Relaxed structures from a DFT study of C at the Σ7 (21-30)[0001] symmetric tilt grain boundary in hcp Ru

They can include metastable forms and reference structures, such as a clean host or a free molecule. Learned potentials proposed many of the starting structures, and made any amorphous part.

A periodic cell (CRu108), relaxed in r2SCAN with the first 16 atoms held:
109
Lattice="4.2623 7.1544 0 -4.2623 7.1544 0 0 0 24.4834" pbc="T T T"
Ru 1.066 2.713 0.559
Ru -1.065 4.311 0.594
Ru 1.066 9.867 0.559
Ru -1.065 11.465 0.594
Ru -3.196 7.284 0.99
Ru 1.066 7.285 0.99
Ru -1.065 8.839 1.774
Ru 3.197 8.84 1.774
Ru 1.066 2.329 22.514
Ru 1.066 9.484 22.514
Ru -1.065 6.449 23.426
Ru 3.197 6.448 23.426
Ru 1.066 4.989 23.677
Ru 1.066 12.144 23.677
Ru -1.065 8.812 23.876
Ru 3.197 8.812 23.876
Ru 1.062 4.814 2.063
Ru 1.062 11.968 2.062
Ru -1.07 6.3 2.331
Ru 3.192 6.3 2.331
Ru 1.061 2.235 3.121
Ru 1.061 9.388 3.122
Ru -1.072 3.784 3.293
Ru -1.072 10.938 3.293
Ru -3.204 6.845 3.82
Ru 1.059 6.846 3.821
Ru -1.074 8.36 4.276
Ru 3.189 8.36 4.276
Ru 1.056 4.292 4.763
Ru 1.057 11.448 4.761
Ru -1.075 5.835 5.021
Ru 3.186 5.835 5.021
Ru -3.209 8.877 5.723
Ru 1.054 8.874 5.724
Ru -1.079 3.255 5.971
Ru -1.077 10.41 5.968
Ru -3.214 6.343 6.499
Ru 1.051 6.343 6.504
Ru -1.078 7.866 6.903
Ru 3.183 7.865 6.905
Ru 1.051 3.785 7.42
Ru 1.05 10.94 7.426
Ru -1.08 5.315 7.643
Ru -1.085 12.467 7.649
Ru -3.216 8.394 8.376
Ru 1.048 8.396 8.38
Ru -1.084 2.777 8.655
Ru -1.085 9.923 8.655
Ru -3.21 5.826 9.072
Ru 1.049 5.826 9.097
Ru -1.084 7.343 9.519
Ru 3.17 7.34 9.523
Ru 1.041 3.26 10.134
Ru 1.046 10.417 10.124
Ru -1.087 4.842 10.262
Ru -1.088 11.972 10.252
Ru 1.033 7.831 11.138
Ru -3.215 7.874 11.11
Ru -1.107 2.126 11.378
Ru -1.065 9.33 11.358
Ru 1.036 5.475 11.637
Ru -3.299 5.55 11.606
Ru 1.1 2.783 12.743
Ru -1.257 4.409 12.697
Ru 1.015 9.939 12.811
Ru -1.047 11.602 12.797
Ru -1.077 7.061 13.221
Ru 3.277 7.084 13.152
C 0.094 3.958 14.043
Ru -3.21 5.497 14.012
Ru 1.234 5.583 14.049
Ru -1.081 2.28 14.299
Ru -1.058 9.498 14.335
Ru -3.18 7.99 14.602
Ru 1.036 8.016 14.575
Ru -1.072 4.994 15.38
Ru -1.008 12.084 15.42
Ru 1.076 10.537 15.56
Ru 1.112 3.382 15.659
Ru -1.042 7.472 16.098
Ru 3.208 7.483 16.078
Ru -3.196 5.978 16.55
Ru 1.091 5.966 16.579
Ru -1.022 10.029 17.044
Ru -1.07 2.873 17.052
Ru -3.18 8.5 17.283
Ru 1.082 8.489 17.29
Ru -1.056 5.442 17.986
Ru 3.22 5.442 18.015
Ru 1.076 3.905 18.239
Ru 1.081 11.063 18.247
Ru -1.054 7.972 18.772
Ru 3.209 7.973 18.763
Ru -3.184 6.446 19.19
Ru 1.078 6.447 19.19
Ru -1.055 3.379 19.698
Ru -1.056 10.531 19.702
Ru 1.077 1.842 19.923
Ru 1.075 8.997 19.921
Ru -1.057 5.919 20.66
Ru 3.204 5.919 20.664
Ru 1.073 4.395 20.938
Ru 1.075 11.546 20.93
Ru -1.058 8.478 21.354
Ru 3.205 8.48 21.351
Ru -3.19 6.964 21.808
Ru 1.072 6.965 21.808
Ru -1.061 3.901 22.408
Ru -1.059 11.055 22.409

A periodic cell (CRu108), relaxed in r2SCAN with the first 16 atoms held:
109
Lattice="4.2623 7.1544 0 -4.2623 7.1544 0 0 0 24.4834" pbc="T T T"
Ru 1.066 2.713 0.559
Ru -1.065 4.311 0.594
Ru 1.066 9.867 0.559
Ru -1.065 11.465 0.594
Ru -3.196 7.284 0.99
Ru 1.066 7.285 0.99
Ru -1.065 8.839 1.774
Ru 3.197 8.84 1.774
Ru 1.066 2.329 22.514
Ru 1.066 9.484 22.514
Ru -1.065 6.449 23.426
Ru 3.197 6.448 23.426
Ru 1.066 4.989 23.677
Ru 1.066 12.144 23.677
Ru -1.065 8.812 23.876
Ru 3.197 8.812 23.876
Ru 1.067 4.819 2.055
Ru 1.068 11.97 2.062
Ru -1.064 6.303 2.325
Ru 3.196 6.303 2.327
Ru 1.067 2.237 3.122
Ru 1.066 9.392 3.125
Ru -1.064 3.791 3.292
Ru -1.066 10.944 3.291
Ru -3.196 6.847 3.814
Ru 1.068 6.848 3.816
Ru -1.065 8.369 4.283
Ru 3.2 8.367 4.287
Ru 1.064 4.299 4.763
Ru 1.067 11.459 4.757
Ru -1.065 5.848 5.026
Ru 3.203 5.842 5.009
Ru -3.192 8.901 5.743
Ru 1.064 8.89 5.733
Ru -1.085 3.267 5.957
Ru -1.033 10.429 5.967
Ru -3.215 6.368 6.495
Ru 1.078 6.373 6.477
Ru -1.06 7.871 6.915
Ru 3.193 7.895 6.933
Ru 1.111 3.781 7.336
Ru 1.054 10.964 7.432
Ru -1.093 5.372 7.628
Ru -1.05 12.501 7.66
Ru -3.188 8.379 8.38
Ru 1.026 8.411 8.402
Ru -1.107 2.702 8.663
Ru -1.05 9.937 8.666
C 0.095 4.263 8.957
Ru -3.21 5.854 9.114
Ru 1.103 5.979 9.131
Ru -1.092 7.404 9.579
Ru 3.229 7.379 9.576
Ru 1.052 10.398 10.19
Ru 1.089 3.14 10.28
Ru -1.072 11.973 10.281
Ru -1.107 4.932 10.377
Ru 1.062 7.832 11.193
Ru -3.195 7.849 11.27
Ru -1.086 2.104 11.527
Ru -1.047 9.287 11.504
Ru 1.097 5.487 11.681
Ru 0.988 12.639 11.656
Ru -1.06 4.424 12.819
Ru -1.067 11.584 12.834
Ru 1.067 2.829 12.877
Ru 1.062 10.001 12.873
Ru -1.068 7.023 13.255
Ru 3.19 7.012 13.265
Ru -3.193 5.461 14.037
Ru 1.059 5.463 14.046
Ru -1.069 2.329 14.338
Ru -1.065 9.486 14.338
Ru -3.195 7.998 14.605
Ru 1.059 8.002 14.604
Ru -1.069 4.916 15.391
Ru -1.069 12.069 15.395
Ru 1.065 3.366 15.571
Ru 1.065 10.521 15.567
Ru -1.066 7.456 16.096
Ru 3.196 7.457 16.093
Ru -3.199 5.941 16.546
Ru 1.065 5.942 16.552
Ru -1.066 2.858 17.038
Ru -1.067 10.013 17.04
Ru -3.198 8.469 17.293
Ru 1.065 8.47 17.293
Ru -1.067 5.428 18
Ru 3.197 5.427 18
Ru 1.065 3.895 18.248
Ru 1.065 11.049 18.247
Ru -1.067 7.962 18.772
Ru 3.196 7.962 18.772
Ru -3.197 6.441 19.179
Ru 1.065 6.441 19.18
Ru -1.066 3.365 19.699
Ru -1.066 10.519 19.699
Ru 1.065 1.833 19.922
Ru 1.065 8.988 19.922
Ru -1.066 5.912 20.652
Ru 3.196 5.912 20.653
Ru 1.065 4.384 20.926
Ru 1.065 11.539 20.925
Ru -1.065 8.471 21.355
Ru 3.197 8.471 21.355
Ru -3.197 6.957 21.804
Ru 1.065 6.957 21.804
Ru -1.066 3.9 22.407
Ru -1.065 11.055 22.407

A periodic cell (CRu108), relaxed in r2SCAN with the first 16 atoms held:
109
Lattice="4.2623 7.1544 0 -4.2623 7.1544 0 0 0 24.4834" pbc="T T T"
Ru 1.066 2.713 0.559
Ru -1.065 4.311 0.594
Ru 1.066 9.867 0.559
Ru -1.065 11.465 0.594
Ru -3.196 7.284 0.99
Ru 1.066 7.285 0.99
Ru -1.065 8.839 1.774
Ru 3.197 8.84 1.774
Ru 1.066 2.329 22.514
Ru 1.066 9.484 22.514
Ru -1.065 6.449 23.426
Ru 3.197 6.448 23.426
Ru 1.066 4.989 23.677
Ru 1.066 12.144 23.677
Ru -1.065 8.812 23.876
Ru 3.197 8.812 23.876
Ru 1.067 4.815 2.062
Ru 1.067 11.97 2.062
Ru -1.064 6.302 2.331
Ru 3.198 6.302 2.331
Ru 1.067 2.237 3.122
Ru 1.067 9.391 3.121
Ru -1.065 3.786 3.293
Ru -1.064 10.94 3.292
Ru -3.194 6.849 3.821
Ru 1.068 6.848 3.822
Ru -1.062 8.365 4.276
Ru 3.199 8.364 4.275
Ru 1.069 4.299 4.758
Ru 1.068 11.454 4.76
Ru -1.062 5.838 5.021
Ru 3.201 5.838 5.021
Ru -3.193 8.883 5.721
Ru 1.07 8.883 5.723
Ru -1.063 3.265 5.964
Ru -1.062 10.418 5.966
Ru -3.193 6.348 6.502
Ru 1.069 6.347 6.503
Ru -1.063 7.87 6.902
Ru 3.201 7.873 6.9
Ru 1.071 3.793 7.421
Ru 1.068 10.943 7.425
Ru -1.064 5.323 7.654
Ru -1.059 12.479 7.658
Ru -3.19 8.404 8.372
Ru 1.068 8.4 8.373
Ru -1.059 2.776 8.652
Ru -1.057 9.929 8.651
Ru 1.067 5.831 9.091
Ru -3.19 5.855 9.096
Ru -1.04 7.352 9.521
Ru 3.189 7.35 9.496
Ru 1.088 3.302 10.099
Ru 1.056 10.434 10.113
Ru -1.056 4.805 10.254
Ru -1.06 11.983 10.26
Ru -3.202 7.826 11.084
Ru 1.053 7.863 11.133
Ru -1.081 2.25 11.322
Ru -1.046 9.346 11.376
Ru -3.177 5.476 11.629
Ru 1.082 5.517 11.641
C 0.063 1.227 12.79
Ru 1.091 2.942 12.829
Ru -1.087 4.468 12.794
Ru 1.056 9.99 12.827
Ru -1.017 11.59 12.806
Ru -1.043 7.008 13.273
Ru 3.176 6.924 13.352
Ru -3.177 5.438 14.026
Ru 0.989 5.413 14.032
Ru -1.055 9.51 14.335
Ru -1.088 2.368 14.362
Ru 1.045 7.994 14.628
Ru -3.177 7.996 14.655
Ru -1.082 4.898 15.404
Ru -1.069 12.087 15.366
Ru 1.073 3.383 15.597
Ru 1.056 10.52 15.57
Ru -1.066 7.463 16.11
Ru 3.18 7.459 16.137
Ru 1.059 5.944 16.535
Ru -3.202 5.96 16.533
Ru -1.07 2.852 17.034
Ru -1.068 10.014 17.039
Ru -3.203 8.471 17.308
Ru 1.057 8.469 17.301
Ru -1.071 5.431 17.995
Ru 3.194 5.426 17.991
Ru 1.064 3.892 18.247
Ru 1.062 11.043 18.244
Ru -1.07 7.962 18.778
Ru 3.19 7.962 18.782
Ru -3.2 6.44 19.18
Ru 1.061 6.439 19.179
Ru -1.07 3.369 19.703
Ru -1.069 10.523 19.702
Ru 1.063 1.836 19.925
Ru 1.063 8.991 19.924
Ru 3.195 5.912 20.649
Ru -1.068 5.913 20.654
Ru 1.064 4.387 20.93
Ru 1.063 11.542 20.927
Ru -1.066 8.472 21.356
Ru 3.195 8.473 21.358
Ru -3.199 6.957 21.805
Ru 1.065 6.957 21.804
Ru -1.067 3.9 22.408
Ru -1.067 11.054 22.408

A slab (Ru107, net moment 7 μB), relaxed in r2SCAN with the first 16 atoms held:
107
Lattice="4.2623 7.1544 0 -4.2623 7.1544 0 0 0 36.46" pbc="T T F"
Ru 1.067 2.347 16.278
Ru 1.066 9.502 16.278
Ru -1.065 6.462 17.183
Ru 3.198 6.462 17.183
Ru 1.066 4.999 17.436
Ru 1.067 12.153 17.436
Ru -1.065 8.826 17.639
Ru 3.198 8.826 17.639
Ru 1.066 2.719 18.807
Ru -1.065 4.319 18.838
Ru 1.066 9.873 18.807
Ru -1.065 11.474 18.838
Ru -3.196 7.293 19.244
Ru 1.066 7.293 19.244
Ru -1.065 8.842 20.022
Ru 3.198 8.842 20.022
Ru -1.065 4.442 6.503
Ru -1.065 11.597 6.503
Ru 1.066 2.882 6.757
Ru 1.066 10.037 6.757
Ru -1.065 6.93 7.323
Ru 3.197 6.93 7.323
Ru -3.196 5.443 7.581
Ru 1.066 5.443 7.581
Ru -1.065 2.341 8.143
Ru -1.065 9.495 8.143
Ru -3.196 8.003 8.432
Ru 1.066 8.003 8.432
Ru -1.065 4.934 9.028
Ru -1.065 12.088 9.028
Ru 1.066 3.41 9.304
Ru 1.066 10.564 9.304
Ru -1.065 7.469 9.899
Ru 3.197 7.469 9.899
Ru -3.196 5.951 10.221
Ru 1.066 5.951 10.221
Ru -1.065 2.875 10.799
Ru -1.065 10.03 10.799
Ru -3.196 8.494 11.066
Ru 1.066 8.494 11.066
Ru -1.065 5.438 11.724
Ru 3.198 5.438 11.724
Ru 1.066 3.908 11.991
Ru 1.066 11.062 11.991
Ru -1.065 7.978 12.538
Ru 3.198 7.978 12.538
Ru -3.196 6.455 12.911
Ru 1.066 6.455 12.911
Ru -1.065 3.386 13.45
Ru -1.065 10.541 13.45
Ru 1.067 1.853 13.683
Ru 1.066 9.008 13.683
Ru -1.065 5.928 14.39
Ru 3.198 5.928 14.39
Ru 1.066 4.403 14.683
Ru 1.066 11.557 14.684
Ru -1.065 8.488 15.116
Ru 3.198 8.488 15.116
Ru -3.196 6.971 15.553
Ru 1.066 6.97 15.553
Ru -1.065 3.916 16.167
Ru -1.065 11.07 16.167
Ru 1.066 4.814 20.319
Ru 1.066 11.971 20.315
Ru -1.064 6.303 20.6
Ru 3.197 6.303 20.6
Ru 1.067 2.236 21.374
Ru 1.066 9.39 21.373
Ru -1.066 3.786 21.545
Ru -1.064 10.94 21.545
Ru -3.196 6.846 22.093
Ru 1.067 6.844 22.101
Ru -1.064 8.361 22.533
Ru 3.197 8.361 22.533
Ru 1.066 4.294 23.023
Ru 1.066 11.45 23.026
Ru -1.061 5.834 23.305
Ru 3.194 5.834 23.305
Ru -3.196 8.882 23.975
Ru 1.066 8.88 23.974
Ru -1.064 3.266 24.219
Ru -1.066 10.42 24.219
Ru -3.196 6.335 24.781
Ru 1.066 6.333 24.808
Ru -1.066 7.857 25.144
Ru 3.199 7.857 25.144
Ru 1.066 3.785 25.698
Ru 1.066 10.944 25.684
Ru -1.063 5.309 25.974
Ru -1.067 12.463 25.974
Ru -3.196 8.412 26.619
Ru 1.066 8.389 26.625
Ru -1.063 2.777 26.895
Ru -1.067 9.932 26.895
Ru -3.196 5.837 27.429
Ru 1.066 5.836 27.48
Ru -1.069 7.334 27.787
Ru 3.202 7.334 27.787
Ru 1.066 3.326 28.329
Ru 1.066 10.392 28.363
Ru -1.112 4.788 28.605
Ru -1.018 11.942 28.605
Ru -3.196 7.731 29.209
Ru 1.066 7.878 29.163
Ru -1.002 2.252 29.423
Ru -1.128 9.406 29.423
Ru -3.196 5.449 29.944

A slab (CRu108, net moment 5.7 μB), relaxed in r2SCAN with the first 16 atoms held:
109
Lattice="4.2623 7.1544 0 -4.2623 7.1544 0 0 0 36.46" pbc="T T F"
Ru 1.067 2.347 16.278
Ru 1.067 9.502 16.278
Ru -1.064 6.462 17.182
Ru 3.198 6.462 17.182
Ru 1.067 4.999 17.436
Ru 1.067 12.153 17.436
Ru -1.064 8.826 17.639
Ru 3.198 8.826 17.639
Ru 1.067 2.718 18.807
Ru -1.064 4.32 18.838
Ru 1.067 9.873 18.807
Ru -1.064 11.473 18.838
Ru -3.195 7.293 19.244
Ru 1.067 7.293 19.244
Ru -1.064 8.841 20.022
Ru 3.198 8.842 20.022
Ru -1.066 4.475 6.483
Ru -1.077 11.623 6.489
Ru 1.04 2.89 6.741
C -0.021 8.462 6.674
Ru 1.109 10.029 6.736
Ru -1.064 6.955 7.245
Ru 3.205 6.911 7.311
Ru -3.201 5.449 7.579
Ru 1.058 5.418 7.576
Ru -1.055 2.354 8.151
Ru -1.092 9.524 8.166
Ru -3.208 7.994 8.438
Ru 1.098 8.002 8.447
Ru -1.066 4.93 9.034
Ru -1.062 12.077 9.018
Ru 1.054 3.412 9.31
Ru 1.078 10.57 9.303
Ru -1.071 7.465 9.9
Ru 3.205 7.472 9.907
Ru -3.193 5.947 10.216
Ru 1.066 5.954 10.21
Ru -1.059 2.88 10.8
Ru -1.058 10.031 10.79
Ru -3.2 8.493 11.067
Ru 1.059 8.49 11.062
Ru -1.062 5.441 11.72
Ru 3.198 5.44 11.717
Ru 1.07 3.905 11.992
Ru 1.067 11.065 11.993
Ru -1.064 7.978 12.535
Ru 3.197 7.98 12.535
Ru -3.197 6.454 12.911
Ru 1.068 6.456 12.909
Ru -1.065 3.386 13.451
Ru -1.065 10.541 13.454
Ru 1.069 1.853 13.683
Ru 1.066 9.009 13.683
Ru -1.063 5.928 14.39
Ru 3.197 5.927 14.391
Ru 1.067 4.403 14.682
Ru 1.067 11.557 14.681
Ru -1.064 8.488 15.116
Ru 3.197 8.489 15.116
Ru -3.195 6.971 15.551
Ru 1.068 6.971 15.551
Ru -1.064 3.916 16.166
Ru -1.064 11.07 16.166
Ru 1.067 4.815 20.316
Ru 1.067 11.969 20.316
Ru -1.064 6.302 20.596
Ru 3.198 6.302 20.596
Ru 1.067 2.236 21.374
Ru 1.067 9.39 21.374
Ru -1.064 3.785 21.547
Ru -1.064 10.939 21.547
Ru -3.195 6.845 22.091
Ru 1.067 6.845 22.091
Ru -1.064 8.362 22.531
Ru 3.198 8.362 22.531
Ru 1.067 4.296 23.026
Ru 1.067 11.45 23.026
Ru -1.064 5.835 23.304
Ru 3.198 5.835 23.305
Ru -3.195 8.877 23.977
Ru 1.067 8.877 23.977
Ru -1.064 3.266 24.227
Ru -1.064 10.42 24.227
Ru -3.195 6.338 24.78
Ru 1.067 6.338 24.78
Ru -1.064 7.86 25.15
Ru 3.198 7.86 25.15
Ru 1.067 3.783 25.695
Ru 1.067 10.938 25.695
Ru -1.064 5.309 25.961
Ru -1.064 12.463 25.962
Ru -3.195 8.409 26.614
Ru 1.067 8.409 26.614
Ru -1.064 2.784 26.908
Ru -1.064 9.939 26.909
Ru -3.195 5.826 27.438
Ru 1.067 5.826 27.438
Ru -1.064 7.34 27.794
Ru 3.198 7.34 27.794
Ru 1.067 3.287 28.35
Ru 1.067 10.441 28.35
Ru -1.064 4.813 28.643
Ru -1.064 11.967 28.643
Ru -3.195 7.731 29.193
Ru 1.067 7.731 29.193
Ru -1.064 2.22 29.443
Ru -1.064 9.374 29.443
Ru -3.195 5.5 29.959
Ru 1.067 5.501 29.959

A slab (CRu108, net moment 4.8 μB), relaxed in r2SCAN with the first 16 atoms held:
109
Lattice="4.2623 7.1544 0 -4.2623 7.1544 0 0 0 36.46" pbc="T T F"
Ru 1.067 2.347 16.278
Ru 1.067 9.502 16.278
Ru -1.064 6.462 17.182
Ru 3.198 6.462 17.182
Ru 1.067 4.999 17.436
Ru 1.067 12.153 17.436
Ru -1.064 8.826 17.639
Ru 3.198 8.826 17.639
Ru 1.067 2.718 18.807
Ru -1.064 4.32 18.838
Ru 1.067 9.873 18.807
Ru -1.064 11.473 18.838
Ru -3.195 7.293 19.244
Ru 1.067 7.293 19.244
Ru -1.064 8.841 20.022
Ru 3.198 8.842 20.022
Ru -1.064 4.442 6.503
Ru -1.064 11.597 6.503
Ru 1.067 2.882 6.757
Ru 1.067 10.037 6.757
Ru -1.064 6.93 7.323
Ru 3.199 6.93 7.323
Ru -3.195 5.443 7.581
Ru 1.067 5.443 7.581
Ru -1.064 2.341 8.142
Ru -1.064 9.495 8.142
Ru -3.195 8.003 8.432
Ru 1.067 8.003 8.432
Ru -1.064 4.934 9.027
Ru -1.064 12.088 9.027
Ru 1.067 3.41 9.303
Ru 1.067 10.564 9.303
Ru -1.064 7.469 9.898
Ru 3.199 7.469 9.898
Ru -3.195 5.951 10.221
Ru 1.067 5.951 10.221
Ru -1.064 2.875 10.799
Ru -1.064 10.03 10.799
Ru -3.195 8.494 11.066
Ru 1.067 8.494 11.066
Ru -1.064 5.438 11.723
Ru 3.198 5.438 11.723
Ru 1.067 3.908 11.99
Ru 1.067 11.062 11.99
Ru -1.064 7.978 12.538
Ru 3.198 7.978 12.538
Ru -3.195 6.455 12.91
Ru 1.067 6.455 12.91
Ru -1.064 3.386 13.449
Ru -1.064 10.541 13.449
Ru 1.067 1.853 13.682
Ru 1.067 9.008 13.683
Ru -1.064 5.928 14.39
Ru 3.198 5.928 14.39
Ru 1.067 4.403 14.683
Ru 1.067 11.557 14.683
Ru -1.064 8.488 15.116
Ru 3.198 8.488 15.116
Ru -3.195 6.971 15.552
Ru 1.067 6.971 15.552
Ru -1.064 3.916 16.168
Ru -1.064 11.07 16.167
Ru 1.067 4.813 20.319
Ru 1.067 11.969 20.316
Ru -1.064 6.302 20.598
Ru 3.197 6.302 20.601
Ru 1.067 2.236 21.374
Ru 1.067 9.389 21.375
Ru -1.065 3.785 21.545
Ru -1.063 10.939 21.546
Ru -3.195 6.846 22.09
Ru 1.066 6.848 22.095
Ru -1.065 8.362 22.534
Ru 3.199 8.36 22.531
Ru 1.067 4.295 23.021
Ru 1.066 11.45 23.024
Ru -1.062 5.834 23.298
Ru 3.196 5.833 23.297
Ru -3.196 8.879 23.978
Ru 1.067 8.876 23.98
Ru -1.063 3.266 24.229
Ru -1.065 10.421 24.227
Ru -3.195 6.333 24.775
Ru 1.064 6.336 24.784
Ru -1.064 7.864 25.158
Ru 3.2 7.856 25.15
Ru 1.076 3.781 25.701
Ru 1.067 10.939 25.689
Ru -1.066 5.314 25.956
Ru -1.073 12.471 25.974
Ru -3.19 8.406 26.617
Ru 1.067 8.392 26.624
Ru -1.076 2.777 26.889
Ru -1.057 9.929 26.911
Ru -3.182 5.854 27.423
Ru 1.057 5.833 27.457
Ru -1.048 7.344 27.81
Ru 3.195 7.347 27.794
Ru 1.043 3.272 28.329
Ru 1.078 10.424 28.334
Ru -1.103 4.804 28.616
Ru -1.018 11.994 28.63
Ru -3.184 7.718 29.197
Ru 1.085 7.726 29.242
Ru -1.085 2.208 29.447
Ru -1.018 9.454 29.49
C 2.124 3.841 30.023
Ru 0.911 5.379 30.002
Ru -3.14 5.512 29.966

A slab (CRu108, net moment 3.7 μB), relaxed in r2SCAN with the first 16 atoms held:
109
Lattice="4.2623 7.1544 0 -4.2623 7.1544 0 0 0 36.46" pbc="T T F"
Ru 1.067 2.347 16.278
Ru 1.067 9.502 16.278
Ru -1.064 6.462 17.182
Ru 3.198 6.462 17.182
Ru 1.067 4.999 17.436
Ru 1.067 12.153 17.436
Ru -1.064 8.826 17.639
Ru 3.198 8.826 17.639
Ru 1.067 2.718 18.807
Ru -1.064 4.32 18.838
Ru 1.067 9.873 18.807
Ru -1.064 11.473 18.838
Ru -3.195 7.293 19.244
Ru 1.067 7.293 19.244
Ru -1.064 8.841 20.022
Ru 3.198 8.842 20.022
Ru -1.064 4.443 6.504
Ru -1.064 11.597 6.504
Ru 1.067 2.883 6.757
Ru 1.067 10.037 6.757
Ru -1.064 6.93 7.323
Ru 3.198 6.93 7.323
Ru -3.196 5.443 7.581
Ru 1.067 5.443 7.581
Ru -1.064 2.341 8.143
Ru -1.064 9.496 8.143
Ru -3.196 8.004 8.432
Ru 1.067 8.004 8.432
Ru -1.064 4.934 9.028
Ru -1.064 12.088 9.028
Ru 1.067 3.41 9.304
Ru 1.067 10.565 9.304
Ru -1.064 7.469 9.899
Ru 3.198 7.469 9.899
Ru -3.196 5.951 10.221
Ru 1.067 5.951 10.221
Ru -1.064 2.875 10.799
Ru -1.064 10.03 10.799
Ru -3.196 8.494 11.066
Ru 1.067 8.494 11.066
Ru -1.064 5.438 11.723
Ru 3.198 5.438 11.723
Ru 1.067 3.908 11.991
Ru 1.067 11.062 11.991
Ru -1.064 7.979 12.538
Ru 3.198 7.979 12.538
Ru -3.195 6.455 12.911
Ru 1.067 6.455 12.91
Ru -1.064 3.387 13.45
Ru -1.064 10.541 13.45
Ru 1.067 1.854 13.682
Ru 1.067 9.008 13.683
Ru -1.064 5.929 14.391
Ru 3.198 5.928 14.391
Ru 1.067 4.403 14.683
Ru 1.067 11.557 14.683
Ru -1.064 8.488 15.116
Ru 3.198 8.488 15.116
Ru -3.195 6.971 15.552
Ru 1.067 6.971 15.552
Ru -1.064 3.916 16.168
Ru -1.064 11.07 16.168
Ru 1.067 4.814 20.317
Ru 1.067 11.968 20.318
Ru -1.064 6.302 20.594
Ru 3.198 6.302 20.594
Ru 1.067 2.236 21.373
Ru 1.067 9.39 21.375
Ru -1.064 3.783 21.548
Ru -1.064 10.938 21.548
Ru -3.195 6.845 22.088
Ru 1.067 6.846 22.09
Ru -1.066 8.364 22.534
Ru 3.2 8.364 22.534
Ru 1.067 4.299 23.019
Ru 1.067 11.451 23.023
Ru -1.065 5.837 23.302
Ru 3.199 5.837 23.302
Ru -3.195 8.88 23.987
Ru 1.067 8.875 23.979
Ru -1.069 3.265 24.223
Ru -1.06 10.419 24.223
Ru -3.195 6.339 24.785
Ru 1.067 6.343 24.776
Ru -1.062 7.858 25.153
Ru 3.196 7.858 25.153
Ru 1.067 3.783 25.676
Ru 1.067 10.926 25.704
Ru -1.064 5.308 25.957
Ru -1.064 12.462 25.957
Ru -3.195 8.4 26.603
Ru 1.067 8.409 26.625
Ru -1.066 2.792 26.916
Ru -1.062 9.947 26.916
Ru -3.195 5.804 27.411
Ru 1.067 5.855 27.442
Ru -1.077 7.342 27.813
Ru 3.211 7.342 27.812
Ru 1.067 3.379 28.29
Ru 1.067 10.41 28.377
Ru -1.077 4.82 28.622
Ru -1.052 11.974 28.622
Ru 1.067 7.746 29.201
Ru -3.196 7.594 29.281
Ru -0.942 2.218 29.477
Ru -1.186 9.372 29.477
C 1.067 2.287 30.009
Ru -3.195 5.391 29.975
Ru 1.066 5.514 29.954

A slab (CRu108, net moment 4.6 μB), relaxed in r2SCAN with the first 16 atoms held:
109
Lattice="4.2623 7.1544 0 -4.2623 7.1544 0 0 0 36.46" pbc="T T F"
Ru 1.067 2.347 16.278
Ru 1.067 9.502 16.278
Ru -1.064 6.462 17.182
Ru 3.198 6.462 17.182
Ru 1.067 4.999 17.436
Ru 1.067 12.153 17.436
Ru -1.064 8.826 17.639
Ru 3.198 8.826 17.639
Ru 1.067 2.718 18.807
Ru -1.064 4.32 18.838
Ru 1.067 9.873 18.807
Ru -1.064 11.473 18.838
Ru -3.195 7.293 19.244
Ru 1.067 7.293 19.244
Ru -1.064 8.841 20.022
Ru 3.198 8.842 20.022
Ru -1.064 4.442 6.503
Ru -1.064 11.597 6.503
Ru 1.067 2.882 6.757
Ru 1.067 10.037 6.757
Ru -1.064 6.93 7.323
Ru 3.198 6.93 7.323
Ru -3.195 5.443 7.581
Ru 1.067 5.443 7.581
Ru -1.064 2.341 8.142
Ru -1.064 9.495 8.142
Ru -3.195 8.003 8.432
Ru 1.067 8.003 8.432
Ru -1.064 4.934 9.028
Ru -1.064 12.088 9.028
Ru 1.067 3.41 9.303
Ru 1.067 10.564 9.303
Ru -1.064 7.469 9.899
Ru 3.198 7.469 9.899
Ru -3.195 5.951 10.221
Ru 1.067 5.951 10.221
Ru -1.064 2.875 10.799
Ru -1.064 10.03 10.799
Ru -3.195 8.494 11.066
Ru 1.067 8.494 11.066
Ru -1.064 5.438 11.723
Ru 3.198 5.438 11.723
Ru 1.067 3.908 11.99
Ru 1.067 11.062 11.99
Ru -1.064 7.978 12.538
Ru 3.198 7.978 12.538
Ru -3.195 6.455 12.91
Ru 1.067 6.455 12.91
Ru -1.064 3.386 13.449
Ru -1.064 10.541 13.449
Ru 1.067 1.853 13.683
Ru 1.067 9.008 13.683
Ru -1.064 5.928 14.39
Ru 3.198 5.928 14.391
Ru 1.067 4.403 14.683
Ru 1.067 11.557 14.683
Ru -1.064 8.488 15.116
Ru 3.198 8.488 15.116
Ru -3.195 6.971 15.552
Ru 1.067 6.971 15.552
Ru -1.064 3.916 16.167
Ru -1.064 11.07 16.167
Ru 1.067 4.814 20.319
Ru 1.067 11.97 20.318
Ru -1.064 6.303 20.6
Ru 3.198 6.303 20.601
Ru 1.066 2.236 21.375
Ru 1.067 9.39 21.374
Ru -1.065 3.785 21.545
Ru -1.064 10.939 21.546
Ru -3.196 6.846 22.093
Ru 1.067 6.848 22.096
Ru -1.063 8.363 22.532
Ru 3.198 8.362 22.533
Ru 1.067 4.297 23.02
Ru 1.068 11.45 23.025
Ru -1.06 5.835 23.302
Ru 3.195 5.833 23.305
Ru -3.196 8.881 23.977
Ru 1.067 8.883 23.973
Ru -1.064 3.27 24.228
Ru -1.063 10.424 24.227
Ru -3.195 6.332 24.777
Ru 1.069 6.334 24.799
Ru -1.063 7.861 25.146
Ru 3.192 7.857 25.151
Ru 1.071 3.786 25.691
Ru 1.066 10.942 25.698
Ru -1.062 5.319 25.966
Ru -1.06 12.469 25.977
Ru -3.199 8.395 26.599
Ru 1.063 8.396 26.62
Ru -1.066 2.756 26.899
Ru -1.068 9.926 26.908
Ru -3.192 5.841 27.431
Ru 1.041 5.84 27.469
Ru -1.081 7.359 27.785
Ru 3.219 7.363 27.793
Ru 1.065 3.293 28.291
Ru 1.068 10.415 28.362
Ru -1.104 4.789 28.605
Ru -1.019 11.939 28.689
Ru -3.168 7.754 29.213
Ru 1.041 7.902 29.18
Ru -0.989 2.309 29.477
C 2.239 6.404 29.492
Ru -1.131 9.426 29.476
Ru -3.106 5.504 29.976
Ru 0.974 5.112 30.069
